Relaxed structures from a DFT study of interstitial Au in GaAlAs2 (P-4m2)

They can include metastable forms and reference structures, such as a clean host or a free molecule. Learned potentials proposed many of the starting structures, and made any amorphous part.

A periodic cell (Al12As24AuGa12, charge +3), relaxed in r2SCAN:
49
Lattice="-4.0142 -8.0284 -5.6691 4.0142 -8.0284 5.6691 -8.0284 4.0142 5.6691" pbc="T T T"
Au -3.195 -8.024 -3.427
Al -6.073 -5.982 -2.802
As -2.034 -12.1 -1.366
As -5.969 -8.031 -1.432
As -6.065 -3.994 -1.372
As -2.046 -3.957 -1.357
As -1.949 -8.033 -1.247
Ga -7.98 -8.041 -0.025
Ga -8.068 -4.016 0.038
Ga -4.063 -4.013 0.023
Ga -4.02 -8.037 0.055
As -0.091 -13.84 1.41
As -0.01 -10.058 1.445
As -8.008 -6.051 1.422
As -3.996 -6.008 1.438
As 0.011 -6.009 1.433
As -0.07 -2.215 1.391
As -8.024 -1.984 1.424
As -4.015 -2.006 1.431
As -4.012 -10.057 1.453
Al -6.028 -10.046 2.813
Al -10 -6.193 2.804
Al -6.001 -6.025 2.809
Al -1.998 -6.021 2.832
Al -6.015 -2.006 2.805
Al -10.008 -1.832 2.812
Al -2.019 -10.042 2.852
Al -2.036 -2.039 2.85
As -6.018 -12.052 4.239
As -5.953 -8.031 4.204
As -1.991 -8.025 4.242
As 1.923 -8.026 4.223
As -5.956 -4.014 4.215
As -5.947 -0.001 4.203
As -1.995 -4.035 4.266
Ga -7.962 -7.91 5.512
Ga -7.962 -0.129 5.502
Ga -3.981 -8.022 5.649
Ga -0.032 -8.027 5.69
Ga -7.849 -4.023 5.7
Ga -3.988 -4.029 5.664
Ga -0.026 -4.018 5.697
As -4.024 -6.031 7.082
As -0.018 -6.025 7.11
As -3.997 -2.015 7.071
Al -6.012 -6.032 8.471
Al -2.029 -6.018 8.473
Al -5.991 -1.998 8.46
Ga -4.068 -4.009 11.155

A periodic cell (Al12As24AuGa12, charge +3, atomic moments summing to 1.2 μB), relaxed in r2SCAN:
49
Lattice="-4.0142 -8.0284 -5.6691 4.0142 -8.0284 5.6691 -8.0284 4.0142 5.6691" pbc="T T T"
Au -3.198 -8.017 -3.447
Al -6.073 -5.99 -2.778
As -2.014 -12.091 -1.378
As -5.973 -8.043 -1.423
As -6.033 -3.995 -1.365
As -2.022 -3.959 -1.364
As -1.931 -8.042 -1.244
Ga -4.012 -12.045 0.042
Ga -7.974 -8.058 0.004
Ga -8.044 -4.012 0.044
Ga -4.036 -4.036 0.037
Ga -4.012 -8.049 0.063
As -0.091 -13.843 1.431
As -7.985 -6.047 1.42
As -3.979 -6.029 1.438
As 0.027 -6.034 1.433
As -0.088 -2.189 1.371
As -7.994 -1.991 1.439
As -4.008 -2.012 1.42
As -3.991 -10.058 1.456
As 0.017 -10.056 1.461
Al -6.003 -10.039 2.828
Al -9.954 -6.147 2.839
Al -5.979 -6.033 2.823
Al -1.985 -6.028 2.844
Al -5.99 -2.017 2.825
Al -2.002 -10.036 2.866
Al -2.045 -2.048 2.857
Al -9.94 -1.901 2.885
As -5.994 -12.044 4.242
As -5.949 -8.032 4.227
As 1.937 -8.016 4.231
As -5.945 -4.025 4.224
As -5.938 -0.008 4.221
As -1.99 -8.027 4.259
As -1.968 -4.041 4.269
Ga -7.957 -7.892 5.541
Ga -7.944 -0.161 5.533
Ga -3.979 -8.017 5.679
Ga -0.023 -8.024 5.701
Ga -7.823 -4.04 5.732
Ga -3.968 -4.027 5.672
As -3.997 -6.024 7.097
As -0.006 -6.027 7.114
As -3.982 -2.027 7.088
Al -5.99 -6.019 8.493
Al -2.007 -6.02 8.5
Al -5.982 -1.995 8.476
Ga -4.051 -4.044 11.145

A periodic cell (Al12As24AuGa12, charge +1), relaxed in r2SCAN:
49
Lattice="-4.0142 -8.0284 -5.6691 4.0142 -8.0284 5.6691 -8.0284 4.0142 5.6691" pbc="T T T"
Al -6.046 -6.041 -2.865
Al -2.006 -10.017 -2.832
Au -3.964 -8.063 -2.74
As -2.028 -12.046 -1.45
As -2.051 -4.052 -1.465
As -6.021 -4.037 -1.46
As -6.179 -8.039 -1.356
As -1.827 -8.025 -1.304
Ga -4.012 -8.042 0.036
Ga -8.022 -4.03 -0.044
Ga -4.037 -4.016 -0.022
As -0.024 -13.996 1.292
As -0.01 -2.105 1.289
As -4.012 -10.068 1.4
As -8.04 -6.001 1.421
As -4.016 -6.012 1.397
As -8.033 -2.038 1.387
As -4.021 -2.019 1.391
As 0.018 -10.075 1.455
As 0.01 -6.027 1.46
Al -6.01 -10.049 2.812
Al -2.021 -10.049 2.825
Al -6.015 -6.039 2.809
Al -2.029 -6.037 2.83
Al -10.033 -2.044 2.8
Al -6.026 -2.031 2.796
Al -2.025 -2.013 2.805
As -6.005 -12.059 4.202
As 1.971 -8.055 4.207
As -5.993 -8.041 4.208
As -2.017 -8.045 4.222
As -5.975 -4.029 4.209
As -1.983 -4.018 4.212
As -6.038 -0.017 4.192
Ga -0.018 -8.053 5.64
Ga -8.017 -7.927 5.558
Ga -3.977 -4.042 5.635
Ga -8.055 -0.154 5.555
Ga -4.007 -8.051 5.657
Ga -0.001 -4.038 5.654
Ga -7.817 -4.036 5.8
Ga -4.18 -0.018 5.78
As -0.006 -6.051 7.05
As -4.004 -6.042 7.059
As -4.015 -2.059 7.092
Al -5.984 -6.051 8.492
Al -2.002 -6.026 8.464
Al -6.003 -2.02 8.513
Ga -4.025 -4.034 11.235

A periodic cell (Al12As24AuGa12, atomic moments summing to 0.6 μB), relaxed in r2SCAN:
49
Lattice="-4.0142 -8.0284 -5.6691 4.0142 -8.0284 5.6691 -8.0284 4.0142 5.6691" pbc="T T T"
Al -5.994 -6.088 -2.858
Al -2.07 -9.966 -2.838
Au -4.007 -8.053 -2.756
As -2.028 -11.998 -1.467
As -6.011 -4.054 -1.469
As -2.057 -4.09 -1.507
As -6.224 -8.047 -1.298
As -1.825 -8.022 -1.27
Ga -8.018 -4.037 -0.051
Ga -4.025 -8.035 0.017
Ga -4.016 -4.016 -0.037
As -0.012 -13.951 1.245
As -0.011 -2.153 1.248
As -4.011 -10.061 1.403
As 0.028 -10.071 1.448
As -8.077 -5.982 1.448
As -4.014 -6.005 1.397
As -8.036 -2.046 1.387
As -3.999 -2.032 1.401
As 0.021 -6.018 1.458
Al -6.012 -10.053 2.812
Al -2.011 -10.055 2.821
Al -6.019 -6.017 2.796
Al -2.018 -6.033 2.828
Al -10.069 -2.096 2.781
Al -6.015 -2.041 2.791
Al -1.979 -1.977 2.811
Al 2.011 -6.026 2.873
As -6.013 -12.062 4.206
As 1.971 -8.062 4.222
As -5.981 -8.025 4.179
As -2.011 -8.049 4.225
As -5.972 -4.027 4.227
As -1.965 -4.006 4.208
As -6.035 -0.034 4.185
Ga -8.008 -7.9 5.53
Ga -8.067 -0.174 5.52
Ga -3.964 -4.035 5.634
Ga -4.01 -8.055 5.654
Ga -0.015 -8.058 5.661
Ga 0.016 -4.041 5.659
Ga -7.831 -4.027 5.809
Ga -4.205 -0.015 5.817
As 0.02 -6.053 7.07
As -3.995 -6.04 7.059
As -4.036 -2.073 7.12
Al -5.984 -6.058 8.493
Al -1.99 -6.035 8.47
Ga -4.028 -4.038 11.273

A periodic cell (Al12As24AuGa12, charge +2, atomic moments summing to 0.6 μB), relaxed in r2SCAN:
49
Lattice="-4.0142 -8.0284 -5.6691 4.0142 -8.0284 5.6691 -8.0284 4.0142 5.6691" pbc="T T T"
Au -3.194 -8.023 -3.445
Al -6.062 -5.983 -2.808
As -2.032 -12.098 -1.375
As -5.964 -8.029 -1.441
As -6.065 -3.999 -1.38
As -2.042 -3.961 -1.367
As -1.931 -8.038 -1.256
Ga -7.978 -8.038 -0.021
Ga -8.071 -4.016 0.04
Ga -4.059 -4.012 0.026
Ga -4.006 -8.036 0.051
As -0.091 -13.848 1.384
As -4.011 -10.052 1.447
As -0.007 -10.053 1.44
As -8.014 -6.05 1.423
As -3.996 -6.011 1.431
As 0.012 -6.013 1.434
As -0.072 -2.207 1.375
As -8.03 -1.988 1.427
As -4.015 -2.007 1.427
Al -6.025 -10.047 2.818
Al -10.003 -6.166 2.832
Al -6.001 -6.02 2.812
Al -2.002 -6.021 2.839
Al -6.015 -2.008 2.81
Al -2.03 -2.037 2.849
Al -10.014 -1.859 2.837
Al -2.018 -10.042 2.854
As -6.025 -12.05 4.233
As -5.956 -8.028 4.198
As -1.996 -8.026 4.239
As 1.917 -8.027 4.204
As -5.959 -4.014 4.216
As -5.952 -0.004 4.202
As -1.993 -4.031 4.261
Ga -7.965 -7.901 5.521
Ga -7.966 -0.135 5.518
Ga -3.987 -8.025 5.659
Ga -0.031 -8.029 5.692
Ga -7.85 -4.018 5.719
Ga -3.987 -4.029 5.668
Ga -0.022 -4.019 5.704
As -4.021 -6.031 7.082
As -0.017 -6.027 7.106
As -3.996 -2.013 7.069
Al -6.013 -6.035 8.478
Al -2.026 -6.019 8.482
Al -5.992 -1.996 8.469
Ga -4.084 -4.013 11.162

A periodic cell (Al12As24AuGa12, charge +2, atomic moments summing to 0.6 μB), relaxed in r2SCAN:
49
Lattice="-4.0142 -8.0284 -5.6691 4.0142 -8.0284 5.6691 -8.0284 4.0142 5.6691" pbc="T T T"
Ga -4.009 -8.016 -5.616
Al -2.045 -9.883 -2.802
Al -6.023 -6.002 -2.832
Al -1.997 -6.008 -2.802
As -5.973 -8.03 -1.441
As -5.991 -4.003 -1.429
As -1.986 -4.012 -1.383
As -1.999 -7.976 -1.331
As -2.067 -12.047 -1.193
Ga -8.049 -3.875 -0.142
Ga -4.02 -8.02 0.038
Ga 0.015 -8.037 0.046
Ga -4.001 -4.015 0.016
Ga 0.028 -12.031 0.096
As -4.004 -6.017 1.439
As 0.003 -6.027 1.44
As -7.967 -5.84 1.366
As -8.051 -1.998 1.423
As -4.027 -2.011 1.429
As 0.001 -2.003 1.447
As 0.015 -14.056 1.476
As -4.009 -10.023 1.453
As 0.03 -10.014 1.478
Au -8.866 -8.018 2.302
Al -6.013 -10.05 2.847
Al -1.987 -10.029 2.843
Al -1.999 -6.052 2.829
Al -6.006 -6.005 2.827
Al -6.033 -2.011 2.805
Al -2.021 -2.005 2.815
Al 2.028 -10.038 2.871
Al 1.965 -6.167 2.872
As -6.072 -12.051 4.241
As -6.061 -8.023 4.245
As -6.085 -4.006 4.223
As -2.039 -4.026 4.206
As -6.044 -0.009 4.224
As 2.004 -8.073 4.342
As -2.026 -8.033 4.26
Ga -4.073 -4.141 5.53
Ga -3.986 0.001 5.514
Ga -4.038 -8.027 5.656
Ga -0.038 -8.037 5.69
Ga -8.007 0.002 5.696
Ga -0.183 -4.018 5.755
As -4.03 -6.028 7.092
As -0.012 -6.04 7.118
As -3.96 -2.195 7.057
Al -2.023 -6.021 8.495

A periodic cell (Al12As24AuGa12, charge +2, atomic moments summing to 0.6 μB), relaxed in r2SCAN:
49
Lattice="-4.0142 -8.0284 -5.6691 4.0142 -8.0284 5.6691 -8.0284 4.0142 5.6691" pbc="T T T"
Al -5.972 -6.077 -2.807
As -1.93 -4.102 -1.464
As -2.005 -12.042 -1.42
As -5.983 -8.056 -1.38
As -2.007 -8.04 -1.429
As -6.021 -4.062 -1.423
Au -3.013 -1.928 -0.494
Ga -3.972 -12.05 0.032
Ga -7.993 -8.053 0.012
Ga -3.976 -8.092 0.015
Ga -4.067 -4.244 0.01
Ga -8.017 -4.058 -0.005
Ga -11.976 -4.018 0.009
As -0.019 -14.055 1.397
As 0.011 -10.06 1.394
As -8.027 -6.044 1.419
As -0.019 -6.044 1.393
As -8.05 -2.032 1.385
As -0.001 -2.021 1.42
As -3.977 -10.067 1.461
As -4.002 -6.128 1.495
As -4.044 -2.237 1.726
Al -6.002 -10.054 2.84
Al -1.954 -10.068 2.845
Al -10.029 -6.03 2.824
Al -6.047 -6.039 2.846
Al -1.977 -6.011 2.846
Al -10.065 -2.084 2.75
Al -1.93 -2.054 2.931
Al -6.159 -2.015 2.895
As 2.157 -7.944 4.136
As -5.991 -12.062 4.246
As -6.022 -8.049 4.238
As -2.035 -8.034 4.22
As -1.963 -4.064 4.314
As -6.024 -4.044 4.263
As -5.989 -0.007 4.269
Ga -8.018 -8.042 5.641
Ga -4.028 -8.047 5.647
Ga -0.048 -7.747 5.569
Ga -8.033 -4.04 5.65
Ga -4.006 -4.015 5.663
Ga -7.984 -0.016 5.675
As -3.958 -6.048 7.05
As -3.99 -2.028 7.093
As 0.029 -6.001 7.178
Al -5.97 -6.033 8.375
Al -6.041 -1.906 8.402
Al -2.015 -6.04 8.527

A periodic cell (Al12As24AuGa12, charge +1), relaxed in r2SCAN:
49
Lattice="-4.0142 -8.0284 -5.6691 4.0142 -8.0284 5.6691 -8.0284 4.0142 5.6691" pbc="T T T"
Al -5.989 -6.042 -2.826
As -1.995 -12.137 -1.46
As -2.078 -8.118 -1.499
As -6.017 -8.054 -1.43
As -2.018 -4.148 -1.373
As -6.014 -4.043 -1.41
Ga -0.137 -7.96 -0.109
Ga -3.954 -12.083 0.013
Ga -4.026 -8.066 -0.005
Ga -7.995 -8.044 0.007
Ga -4.03 -4.056 0.029
Ga -8.002 -4.04 0.024
As 0.006 -14.106 1.41
As -4.004 -10.061 1.415
As -8.018 -6.053 1.413
As -3.999 -6.074 1.415
As 0 -6.045 1.402
As 0.006 -2.052 1.409
As -8.012 -2.039 1.428
As -3.987 -2.022 1.41
As -0.106 -10.183 1.46
Al -10.027 -6.126 2.8
Al -1.999 -6.065 2.817
Al -6.009 -6.045 2.793
Al -10.035 -2.07 2.805
Al -1.989 -2.015 2.824
Al -5.993 -1.866 2.785
Al -5.986 -10.011 2.855
Al -2.069 -10.034 2.911
Al 2.003 -10.177 2.967
As -6.002 -3.944 4.039
As -1.908 -4.047 4.2
As -5.994 -11.994 4.284
As 2.023 -8.1 4.26
As -5.998 -8.003 4.266
As -1.985 -8.031 4.265
As -5.996 0.039 4.277
Ga -8.035 -8.121 5.64
Ga -3.816 -3.952 5.646
Ga -3.985 -8.083 5.676
Ga 0.027 -8.049 5.678
Ga -8.022 -0.024 5.669
Ga -8.014 3.967 5.677
Au -6.002 -5.029 6.335
As 0.042 -6.047 7.101
As -3.97 -2.002 7.108
As -3.885 -6.159 7.199
Al -6.011 -2.111 8.477
Al -1.883 -5.96 8.597

A periodic cell (Al12As24AuGa12, charge +1), relaxed in r2SCAN:
49
Lattice="-4.0142 -8.0284 -5.6691 4.0142 -8.0284 5.6691 -8.0284 4.0142 5.6691" pbc="T T T"
Al -5.975 -6.07 -2.839
As -6.016 -8.077 -1.452
As -2.011 -8.076 -1.463
As -1.992 -4.058 -1.458
As -1.966 -12.075 -1.439
As -6.017 -4.067 -1.439
Ga -4.013 -8.21 -0.058
Ga -3.998 -4.065 -0.054
Ga -8.036 -3.994 -0.053
Ga -3.87 -12.159 0.096
Ga -0.094 -8.13 0.059
As -3.986 -6.127 1.281
As 0.074 -6.057 1.343
As -8.098 -6.029 1.311
As -8.043 -1.988 1.349
As 0.018 -14.098 1.392
As -3.977 -10.123 1.438
As 0.018 -10.118 1.432
As -4.003 -2.103 1.415
As 0.013 -2.044 1.373
Al -6.155 -6.093 2.717
Al -5.989 -10.064 2.827
Al -1.973 -10.096 2.847
Al -10.043 -6.068 2.802
Al -1.848 -6.103 2.777
Al -10.023 -2.038 2.798
Al -6.053 -2.003 2.759
Al -1.973 -2.031 2.788
Au -4.008 -5.055 3.646
As -6.022 -12.067 4.206
As -1.946 -8.083 4.228
As 2.025 -8.068 4.228
As -6.015 -8.047 4.2
As -6.241 -3.986 4.176
As -1.771 -3.993 4.237
As -6.024 -0.029 4.19
Ga -7.991 -8.084 5.648
Ga -3.99 -7.996 5.603
Ga -8.015 -0.02 5.615
Ga -4.027 -0.001 5.587
Ga -8.01 3.976 5.64
Ga 0.038 -8.12 5.669
Ga -4.013 -3.949 5.857
As 0.042 -6.134 7.111
As -3.993 -6.041 7.11
As -3.996 -1.928 7.109
Al -6.002 -6.058 8.504
Al -1.976 -6.046 8.492
Al -6.014 -2.042 8.51

A periodic cell (Al12As24AuGa12, atomic moments summing to 0.5 μB), relaxed in r2SCAN:
49
Lattice="-4.0142 -8.0284 -5.6691 4.0142 -8.0284 5.6691 -8.0284 4.0142 5.6691" pbc="T T T"
Al -6.021 -5.958 -2.883
As -5.998 -7.993 -1.572
As -1.91 -8.036 -1.51
As -2.005 -4.012 -1.474
As -1.983 -12.045 -1.449
As -6.013 -3.993 -1.432
Ga -3.827 -7.946 -0.06
Ga 0.006 -12.046 0.024
Ga -8.043 -3.993 -0.04
Ga -3.988 -3.972 -0.036
Ga -0.025 -0.023 0.001
Au -6.01 -8.446 1.089
As -8.093 -5.991 1.349
As -0.004 -14.063 1.402
As -3.911 -10.109 1.434
As 0.018 -10.026 1.411
As 0.014 -6.045 1.378
As -3.934 -5.941 1.387
As -8.024 -2.016 1.378
As -4.018 -1.994 1.388
As -0.01 -2.044 1.387
Al -6.022 -6.218 2.697
Al -10.049 -6.042 2.793
Al -1.966 -5.989 2.821
Al 1.98 -6.029 2.84
Al -6.027 -2.112 2.782
Al -10.025 -1.996 2.784
Al -2.008 -2.012 2.784
Al -6.027 -10.137 2.909
Al -1.945 -10.003 2.865
As -6.013 -4.146 4.137
As -6.107 -0.072 4.13
As -6.048 -12.14 4.249
As -2.002 -7.99 4.235
As 1.998 -8.039 4.237
As -1.982 -3.987 4.226
As -6.026 -8.099 4.305
Ga -4.03 -4.063 5.584
Ga -7.961 -4.039 5.625
Ga 0.028 -4.025 5.636
Ga -8.047 -0.028 5.637
Ga -4.166 0.039 5.552
Ga -3.998 -8.027 5.67
Ga -0.003 -8.016 5.661
As -4.011 -6.017 7.05
As -0.001 -6.015 7.063
As -4.103 -2.112 7.054
Al -2.016 -6.059 8.447
Al -6 -6.012 8.474

A periodic cell (Al12As24AuGa12, atomic moments summing to 0.5 μB), relaxed in r2SCAN:
49
Lattice="-4.0142 -8.0284 -5.6691 4.0142 -8.0284 5.6691 -8.0284 4.0142 5.6691" pbc="T T T"
Al -2.005 -10.086 -2.785
Al -6.044 -6.033 -2.837
Al -2.024 -5.994 -2.794
As -5.941 -4.007 -1.469
As -2.028 -12.077 -1.403
As -6.002 -8.034 -1.429
As -2.004 -3.998 -1.409
As -2.013 -8.036 -1.319
Ga -7.908 -4 -0.062
Ga -0.011 -12.016 -0.015
Ga 0.026 -8.025 0.037
Ga -3.99 -4.012 0.025
Ga -4.026 -8.031 0.054
As -0.06 -13.996 1.404
As -4.024 -10.053 1.43
As 0.007 -10.039 1.416
As -7.964 -6.088 1.412
As -4.007 -6.009 1.441
As 0.009 -6.013 1.422
Au -10.001 -4.034 1.41
As -0.052 -2.083 1.424
As -4.013 -2.005 1.423
As -7.98 -1.928 1.42
Al -6.031 -10.021 2.814
Al -2 -10.018 2.811
Al -1.991 -6.008 2.833
Al -6.002 -1.997 2.848
Al -5.998 -6.021 2.857
Al -2.024 -2.02 2.854
As -6.013 -12.043 4.164
As -6.023 -8.031 4.247
As -2.001 -8.021 4.223
As 1.951 -8.038 4.195
As -6.028 -4.007 4.246
As -6.017 0.006 4.242
As -2.02 -4.02 4.26
Ga -3.999 -7.994 5.647
Ga 3.926 -8.04 5.614
Ga -3.997 -0.031 5.644
Ga -0.013 -8.037 5.669
Ga -4.028 -4.012 5.677
Ga -0.022 -4.031 5.686
Ga -8.02 -0.028 5.658
As -4.029 -6.014 7.079
As -0.015 -6.041 7.088
As -4.022 -2.012 7.082
Al -6.026 -6.04 8.489
Al -2.021 -6.039 8.476
Al -6.022 -2.002 8.491

A periodic cell (Al12As24AuGa12, charge -1), relaxed in r2SCAN:
49
Lattice="-4.0142 -8.0284 -5.6691 4.0142 -8.0284 5.6691 -8.0284 4.0142 5.6691" pbc="T T T"
Al -1.994 -10.074 -2.789
Al -6.047 -6.066 -2.816
Al -2.061 -6.078 -2.788
As -1.918 -12.071 -1.381
As -2.023 -8.065 -1.391
As -6.053 -8.049 -1.387
As -5.994 -4.043 -1.43
As -2.067 -4.036 -1.251
Ga -3.954 -12.065 -0.015
Ga -4.036 -8.052 0.027
Ga -0.016 -8.004 0.013
Ga -8.016 -4.082 -0.049
Ga 0.004 -0.059 0.005
Ga -4.046 -4.022 0.121
Ga -0.013 -4.011 0.057
As -0.072 -14.189 1.448
As -4.038 -10.07 1.416
As -0.078 -9.963 1.43
As -8.059 -6.041 1.409
As 0.033 -6.02 1.431
As -7.959 -2.141 1.389
As -4.039 -6.063 1.462
As -4.022 -1.98 1.472
As 0.026 -2.012 1.455
Al -6.049 -10.054 2.788
Al -2.041 -10.061 2.83
Al -6.056 -6.027 2.812
Al -1.986 -6.008 2.804
Al -1.987 -2 2.837
Al 1.944 -10.044 2.859
Al 2.013 -6.03 2.874
Al -6.032 -2.015 2.858
As -5.981 -8.04 4.143
As -6.033 -12.04 4.234
As -1.888 -8.031 4.184
As -6.035 -4.027 4.244
As -1.96 -4.013 4.218
As -6.072 0.01 4.236
As 2.021 -8.047 4.263
Ga -3.875 -8.004 5.52
Ga -3.984 -3.955 5.618
Ga 0.044 -8.031 5.704
Ga -4.065 -0.006 5.675
Ga -7.874 -8.057 5.807
As -0.01 -6.028 7.1
As -3.972 -5.887 7.054
As -4.051 -2.002 7.075
Au -5.652 -8.074 7.247
Al -2.02 -6.005 8.493

A periodic cell (Al12As24AuGa12, charge -1), relaxed in r2SCAN:
49
Lattice="-4.0142 -8.0284 -5.6691 4.0142 -8.0284 5.6691 -8.0284 4.0142 5.6691" pbc="T T T"
Al -2.037 -9.982 -2.839
Al -2.057 -6.072 -2.823
Al -6.068 -6.032 -2.826
As -5.954 -4.009 -1.457
As -2.06 -12.015 -1.437
As -5.994 -8.044 -1.42
As -2.033 -4.041 -1.432
As -2.046 -8.032 -1.262
Ga -0.069 -12.008 -0.015
Ga -7.992 -8.06 -0.001
Ga -0.036 -4.064 -0.016
Ga -7.887 -3.997 0
Ga -3.999 -4.013 0.029
Ga -4.024 -8.025 0.112
Ga -0.011 -8.024 0.07
Au -10.019 -4.004 1.324
As -0.117 -13.974 1.402
As -0.013 -10.044 1.425
As -7.951 -6.106 1.431
As -0.008 -6.008 1.44
As -0.107 -2.133 1.421
As -4.031 -2.009 1.435
As -7.973 -1.893 1.445
As -4.056 -10.063 1.458
As -4.032 -5.991 1.476
Al 1.972 -10.069 2.84
Al -6.057 -10.037 2.841
Al -2.019 -10.025 2.82
Al -2.006 -6 2.847
Al 1.982 -5.997 2.849
Al -6.017 -6.033 2.892
Al -6.013 -1.981 2.868
Al -2.042 -2.039 2.863
As -6.018 -12.051 4.171
As -2.013 -8.02 4.226
As 1.936 -8.039 4.196
As -6.043 -8.045 4.28
As -6.062 -4.002 4.265
As -2.051 -4.024 4.293
As -6.02 0.014 4.274
Ga 3.892 -8.058 5.661
Ga -4.002 -7.992 5.669
Ga -0.021 -8.041 5.676
Ga -4.065 -4.01 5.703
Ga -0.03 -4.03 5.694
As -4.058 -6.012 7.097
As -0.042 -6.046 7.097
As -4.046 -2.013 7.105
Al -2.043 -6.035 8.49

A periodic cell (Al12As24AuGa12, charge +3), relaxed in r2SCAN:
49
Lattice="-4.0142 -8.0284 -5.6691 4.0142 -8.0284 5.6691 -8.0284 4.0142 5.6691" pbc="T T T"
Al -5.974 -6.082 -2.812
As -1.917 -4.12 -1.456
As -2.014 -12.046 -1.406
As -5.982 -8.054 -1.367
As -2.003 -8.026 -1.417
As -6.03 -4.065 -1.43
Au -2.976 -1.976 -0.473
Ga -3.978 -12.04 0.036
Ga -7.992 -8.056 0.011
Ga -3.973 -8.081 0.012
Ga -4.064 -4.26 -0.03
Ga -8.015 -4.076 -0.012
Ga -11.977 -4.018 -0.004
As -0.032 -14.054 1.389
As 0.014 -10.064 1.385
As -8.036 -6.053 1.434
As -0.033 -6.051 1.398
As -8.058 -2.034 1.36
As 0.004 -2.019 1.42
As -3.968 -10.056 1.478
As -4.006 -6.114 1.517
As -4.046 -2.204 1.726
Al -10.069 -2.089 2.719
Al -5.998 -10.054 2.837
Al -1.938 -10.064 2.841
Al -10.036 -6.027 2.827
Al -6.055 -6.035 2.845
Al -1.977 -6.003 2.854
Al -1.919 -2.051 2.925
Al -6.185 -2.014 2.879
As -5.988 -12.065 4.249
As -6.018 -8.05 4.237
As -2.025 -8.038 4.225
As 2.127 -7.94 4.162
As -1.974 -4.062 4.331
As -6.012 -4.041 4.262
As -5.977 -0.009 4.27
Ga -8.014 -8.045 5.624
Ga -4.023 -8.034 5.634
Ga -0.03 -7.757 5.562
Ga -8.021 -4.032 5.64
Ga -4.012 -4.009 5.671
Ga -7.966 -0.022 5.674
As -3.967 -6.05 7.068
As -3.992 -2.029 7.109
As 0.026 -6.004 7.188
Al -5.985 -6.022 8.374
Al -6.051 -1.898 8.389
Al -2.017 -6.039 8.522

A periodic cell (Al12As24AuGa12, charge -1), relaxed in r2SCAN:
49
Lattice="-4.0142 -8.0284 -5.6691 4.0142 -8.0284 5.6691 -8.0284 4.0142 5.6691" pbc="T T T"
Ga -3.995 -8.059 -5.623
Al -5.982 -6.035 -2.843
As -1.993 -12.233 -1.529
As -5.995 -8.055 -1.465
As -2.048 -8.126 -1.506
As -6.031 -4.056 -1.395
As -2.028 -4.105 -1.419
Ga -3.926 -12.098 -0.025
Ga -4 -8.085 -0.02
Ga -7.976 -8.007 -0.018
Ga -0.106 -8.03 -0.038
Ga -4.024 -4.068 0.023
Ga -8.041 -4.029 0.018
Ga -0.022 -4.011 -0.019
As 0.024 -14.072 1.412
As -0.09 -10.211 1.399
As -3.994 -10.088 1.398
As -4.02 -6.091 1.408
As -8.031 -6.033 1.409
As -0.091 -5.985 1.373
As -4.02 -2.059 1.437
As -8.025 -2.026 1.411
As 0.024 -2.048 1.409
Al -2.017 -10.096 2.845
Al -5.971 -10.02 2.841
Al -10.028 -6.161 2.824
Al -2.022 -6.06 2.823
Al -6.017 -6.044 2.802
Al -10.029 -2.066 2.816
Al -6.022 -1.998 2.812
Al -1.984 -2.034 2.803
Al 1.998 -10.117 2.896
As -5.97 -4.014 4.122
As -1.952 -8.073 4.227
As -1.903 -4.047 4.195
As -6.024 -12.037 4.25
As -5.985 -8.023 4.252
As -6.004 -0.022 4.265
As 2 -8.125 4.38
Ga -8.054 -8.123 5.602
Ga -3.953 -8.069 5.647
Ga -3.817 -3.952 5.663
Ga 0.021 -8.057 5.752
Au -5.974 -4.372 6.842
As -3.885 -6.141 7.109
As 0.025 -6.029 7.12
As -3.912 -1.914 7.083
Al -6.028 -2.304 8.344
Al -1.947 -6.036 8.555

A periodic cell (Al12As24AuGa12, atomic moments summing to 0.5 μB), relaxed in r2SCAN:
49
Lattice="-4.0142 -8.0284 -5.6691 4.0142 -8.0284 5.6691 -8.0284 4.0142 5.6691" pbc="T T T"
Al -5.99 -6.04 -2.836
As -1.986 -12.208 -1.505
As -6.01 -8.056 -1.45
As -2.074 -8.131 -1.511
As -6.021 -4.052 -1.405
As -2.02 -4.142 -1.39
Ga -0.134 -8.004 -0.087
Ga -3.931 -12.098 -0.012
Ga -4.02 -8.08 -0.013
Ga -7.992 -8.014 -0.01
Ga -4.029 -4.066 0.026
Ga -12.014 -4.046 0.032
Ga -8.024 -4.028 0.015
As 0.013 -14.077 1.41
As -0.078 -10.174 1.418
As -3.99 -10.082 1.4
As -4.013 -6.087 1.413
As -8.022 -6.034 1.412
As -0.053 -6.017 1.381
As -8.021 -2.027 1.417
As -4.006 -2.049 1.426
As 0.017 -2.049 1.408
Al -5.97 -10.027 2.845
Al -10.026 -6.158 2.81
Al -6.012 -6.051 2.808
Al -2.013 -6.068 2.821
Al -10.033 -2.075 2.806
Al -6.011 -1.963 2.805
Al -1.986 -2.027 2.809
Al 2.007 -10.171 2.937
Al -2.027 -10.071 2.867
As -5.986 -3.998 4.113
As -1.972 -8.058 4.246
As -1.896 -4.049 4.19
As -6.01 -12.029 4.258
As 2.015 -8.13 4.33
As -5.989 -8.025 4.252
As -6.002 -0.003 4.262
Ga -8.034 -8.108 5.616
Ga -3.824 -3.947 5.623
Ga -3.978 -8.065 5.659
Ga 0.017 -8.061 5.719
Ga -8.028 -0.01 5.658
Au -5.998 -4.49 6.764
As -3.902 -6.122 7.128
As 0.029 -6.043 7.108
As -3.925 -1.955 7.082
Al -6.011 -2.238 8.39
Al -1.936 -6.013 8.558
